Relaxed structures: Fm-3m Co2FeAl(111) on Fm-3m Pb(111)

3 cells of Co2FeAl(111) on 4 of Pb(111), with [11-2] along [10-1]; the film is strained by +1.5% and +1.5% in the plane and −1.7% along its normal. The learned potential PET-MAD placed the film on the substrate, for up to three pairs of terminations. DFT then relaxed up to 6 Å on each side of the interface, with the rest of the substrate held and the rest of the film rigid, and the same atoms of each slab alone.

The strained slab of Fm-3m Co2FeAl(111) alone (12 Al, 24 Co and 12 Fe atoms), relaxed in r2SCAN+rVV10:
48
Lattice="7.0181 0 0 -3.5091 6.0779 0 0 0 25.6" pbc="T T F"
Co 5.213 1.028 6.799
Co 1.704 3.054 6.799
Co -1.805 5.08 6.799
Fe 0.534 1.028 7.613
Fe 4.044 3.054 7.613
Fe 0.534 5.08 7.613
Co 2.874 1.028 8.223
Co -0.635 3.054 8.223
Co 2.874 5.08 8.223
Al 5.213 1.027 9.161
Al 1.704 3.053 9.161
Al -1.805 5.079 9.161
Co 0.533 1.026 9.957
Co 4.042 3.052 9.957
Co 0.533 5.078 9.957
Fe 2.873 1.026 10.759
Fe -0.636 3.052 10.759
Fe 2.873 5.078 10.759
Co 5.212 1.026 11.569
Co 1.703 3.052 11.569
Co -1.806 5.078 11.569
Al 0.533 1.026 12.4
Al 4.042 3.052 12.4
Al 0.533 5.078 12.4
Co 2.872 1.026 13.2
Co -0.636 3.052 13.2
Co 2.873 5.078 13.2
Fe 5.212 1.026 14.001
Fe 1.703 3.052 14.001
Fe -1.806 5.078 14.001
Co 0.533 1.026 14.802
Co 4.042 3.052 14.802
Co 0.533 5.078 14.802
Al 2.872 1.026 15.603
Al -0.636 3.052 15.603
Al 2.873 5.078 15.603
Co 5.212 1.026 16.404
Co 1.703 3.052 16.404
Co -1.806 5.078 16.404
Fe 0.533 1.026 17.205
Fe 4.042 3.052 17.205
Fe 0.533 5.078 17.205
Co 2.872 1.026 18.006
Co -0.636 3.052 18.006
Co 2.873 5.078 18.006
Al 5.212 1.026 18.806
Al 1.703 3.052 18.806
Al -1.806 5.078 18.806

The interface (12 Al, 24 Co, 12 Fe and 20 Pb atoms), relaxed in r2SCAN+rVV10:
68
Lattice="7.0181 0 0 -3.5091 6.0779 0 0 0 40.32" pbc="T T F"
Pb 0.012 2.028 7.321
Pb 3.521 2.028 7.321
Pb -1.743 5.067 7.321
Pb 1.766 5.067 7.321
Pb 0.001 0.002 10.077
Pb 3.51 0.002 10.077
Pb -1.753 3.041 10.077
Pb 1.756 3.041 10.077
Pb 1.754 1.013 13.001
Pb 5.264 1.013 13.001
Pb 0 4.052 13.001
Pb 3.509 4.052 13.001
Pb 0.082 2.022 15.817
Pb 3.527 2.096 15.837
Pb 1.929 5.007 15.816
Pb -1.76 5.046 15.893
Pb 3.751 0.012 18.269
Pb 2.422 2.798 19.116
Pb -1.096 3.293 19.094
Pb 3.417 6.074 19.066
Fe 0.557 6.073 21.018
Fe 0.562 1.999 21.089
Fe 4.07 4.065 21.093
Co 2.902 2.021 21.72
Co -0.606 4.042 21.708
Co 2.893 6.071 21.733
Al 5.237 2.021 22.481
Al 1.729 4.045 22.482
Al -1.772 6.07 22.474
Co 0.562 6.071 23.339
Co 0.56 2.017 23.365
Co 4.071 4.046 23.369
Fe 2.905 2.017 24.184
Fe -0.604 4.048 24.182
Fe 2.9 6.071 24.189
Co 5.245 2.022 24.957
Co 1.736 4.046 24.958
Co -1.774 6.073 24.956
Al 0.565 2.02 25.799
Al 4.075 4.045 25.8
Al 0.565 6.072 25.787
Co 2.904 2.021 26.605
Co -0.605 4.047 26.605
Co 2.904 6.072 26.605
Fe 5.244 2.021 27.406
Fe 1.735 4.047 27.406
Fe -1.774 6.072 27.406
Co 0.565 2.021 28.207
Co 4.074 4.047 28.207
Co 0.565 6.072 28.207
Al 2.904 2.021 29.008
Al -0.605 4.047 29.008
Al 2.904 6.072 29.008
Co 5.244 2.021 29.808
Co 1.735 4.047 29.808
Co -1.774 6.072 29.808
Fe 0.565 2.021 30.609
Fe 4.074 4.047 30.609
Fe 0.565 6.072 30.609
Co 2.904 2.021 31.41
Co -0.605 4.047 31.41
Co 2.904 6.072 31.41
Al 5.244 2.021 32.211
Al 1.735 4.047 32.211
Al -1.774 6.072 32.211
Co 0.565 2.021 33.012
Co 4.074 4.047 33.012
Co 0.565 6.072 33.012

The strained slab of Fm-3m Co2FeAl(111) alone (12 Al, 24 Co and 12 Fe atoms), relaxed in r2SCAN+rVV10:
48
Lattice="7.0181 0 0 -3.5091 6.0779 0 0 0 25.6" pbc="T T F"
Fe 0.74 1.985 6.84
Fe 4.249 4.011 6.84
Fe 0.74 6.037 6.84
Co 3.079 1.985 7.528
Co -0.43 4.011 7.528
Co 3.079 6.037 7.528
Al 5.418 1.984 8.294
Al 1.909 4.01 8.294
Al -1.6 6.036 8.294
Co 0.74 1.985 9.125
Co 4.249 4.011 9.125
Co 0.74 6.037 9.125
Fe 3.079 1.984 9.98
Fe -0.431 4.01 9.98
Fe 3.079 6.035 9.98
Co 5.418 1.984 10.753
Co 1.909 4.01 10.753
Co -1.6 6.035 10.753
Al 0.738 1.982 11.579
Al 4.247 4.008 11.579
Al 0.738 6.034 11.579
Co 3.079 1.984 12.4
Co -0.431 4.01 12.4
Co 3.078 6.035 12.4
Fe 5.418 1.984 13.2
Fe 1.909 4.01 13.2
Fe -1.6 6.035 13.2
Co 0.739 1.984 14.001
Co 4.248 4.01 14.001
Co 0.739 6.035 14.001
Al 3.079 1.984 14.802
Al -0.431 4.01 14.802
Al 3.078 6.035 14.802
Co 5.418 1.984 15.603
Co 1.909 4.01 15.603
Co -1.6 6.035 15.603
Fe 0.739 1.984 16.404
Fe 4.248 4.01 16.404
Fe 0.739 6.035 16.404
Co 3.079 1.984 17.205
Co -0.431 4.01 17.205
Co 3.078 6.035 17.205
Al 5.418 1.984 18.006
Al 1.909 4.01 18.006
Al -1.6 6.035 18.006
Co 0.739 1.984 18.806
Co 4.248 4.01 18.806
Co 0.739 6.035 18.806

The interface (12 Al, 24 Co, 12 Fe and 20 Pb atoms), relaxed in r2SCAN+rVV10:
68
Lattice="7.0181 0 0 -3.5091 6.0779 0 0 0 40.32" pbc="T T F"
Pb 0.012 2.028 7.216
Pb 3.521 2.028 7.216
Pb -1.743 5.067 7.216
Pb 1.766 5.067 7.216
Pb 0.001 0.002 9.972
Pb 3.51 0.002 9.972
Pb -1.753 3.041 9.972
Pb 1.756 3.041 9.972
Pb 1.754 1.013 12.896
Pb 5.264 1.013 12.896
Pb 0 4.052 12.896
Pb 3.509 4.052 12.896
Pb 0.088 2.012 15.682
Pb 3.42 1.979 15.695
Pb -1.785 5.11 15.725
Pb 1.762 5.054 15.716
Pb 5.289 2.897 18.17
Pb 3.87 0.176 19.102
Pb 1.315 2.712 19.114
Pb 3.75 5.453 19.127
Al 5.345 2.7 21.081
Al 1.845 0.676 21.176
Al 1.83 4.723 21.181
Co 4.181 0.681 21.85
Co 0.662 2.701 21.854
Co 4.177 4.729 21.854
Fe 6.516 0.682 22.628
Fe 3.014 2.706 22.621
Fe -0.506 4.726 22.625
Co 1.841 0.679 23.505
Co 5.348 2.705 23.464
Co 1.84 4.731 23.507
Al 4.182 0.682 24.284
Al 0.668 2.705 24.285
Al 4.182 4.727 24.284
Co 6.52 0.679 25.076
Co 3.012 2.705 25.076
Co -0.498 4.731 25.076
Fe 1.843 0.68 25.907
Fe 5.352 2.706 25.896
Fe 1.842 4.731 25.907
Co 4.183 0.68 26.721
Co 0.674 2.706 26.721
Co 4.183 4.732 26.721
Al 6.523 0.68 27.522
Al 3.014 2.706 27.522
Al -0.495 4.732 27.522
Co 1.844 0.68 28.323
Co 5.353 2.706 28.323
Co 1.844 4.732 28.323
Fe 4.183 0.68 29.123
Fe 0.674 2.706 29.123
Fe 4.183 4.732 29.123
Co 6.523 0.68 29.924
Co 3.014 2.706 29.924
Co -0.495 4.732 29.924
Al 1.844 0.68 30.725
Al 5.353 2.706 30.725
Al 1.844 4.732 30.725
Co 4.183 0.68 31.526
Co 0.674 2.706 31.526
Co 4.183 4.732 31.526
Fe 6.523 0.68 32.327
Fe 3.014 2.706 32.327
Fe -0.495 4.732 32.327
Co 1.844 0.68 33.128
Co 5.353 2.706 33.128
Co 1.844 4.732 33.128

The strained slab of Fm-3m Co2FeAl(111) alone (12 Al, 24 Co and 12 Fe atoms), relaxed in r2SCAN+rVV10:
48
Lattice="7.0181 0 0 -3.5091 6.0779 0 0 0 25.6" pbc="T T F"
Al 1.851 0.662 6.818
Al 5.36 2.688 6.818
Al 1.851 4.714 6.818
Co 4.19 0.662 7.584
Co 0.681 2.688 7.584
Co 4.19 4.714 7.584
Fe 6.53 0.663 8.255
Fe 3.021 2.689 8.255
Fe -0.488 4.715 8.255
Co 1.851 0.663 9.188
Co 5.361 2.689 9.188
Co 1.851 4.715 9.188
Al 4.19 0.662 9.971
Al 0.681 2.688 9.971
Al 4.19 4.714 9.971
Co 6.53 0.662 10.758
Co 3.021 2.688 10.758
Co -0.488 4.714 10.758
Fe 1.851 0.663 11.575
Fe 5.36 2.689 11.575
Fe 1.851 4.715 11.575
Co 4.191 0.664 12.4
Co 0.682 2.69 12.4
Co 4.191 4.716 12.4
Al 6.53 0.664 13.2
Al 3.021 2.69 13.2
Al -0.488 4.716 13.2
Co 1.852 0.664 14.001
Co 5.361 2.69 14.001
Co 1.852 4.716 14.001
Fe 4.191 0.664 14.802
Fe 0.682 2.69 14.802
Fe 4.191 4.716 14.802
Co 6.53 0.664 15.603
Co 3.021 2.69 15.603
Co -0.488 4.716 15.603
Al 1.852 0.664 16.404
Al 5.361 2.69 16.404
Al 1.852 4.716 16.404
Co 4.191 0.664 17.205
Co 0.682 2.69 17.205
Co 4.191 4.716 17.205
Fe 6.53 0.664 18.006
Fe 3.021 2.69 18.006
Fe -0.488 4.716 18.006
Co 1.852 0.664 18.806
Co 5.361 2.69 18.806
Co 1.852 4.716 18.806
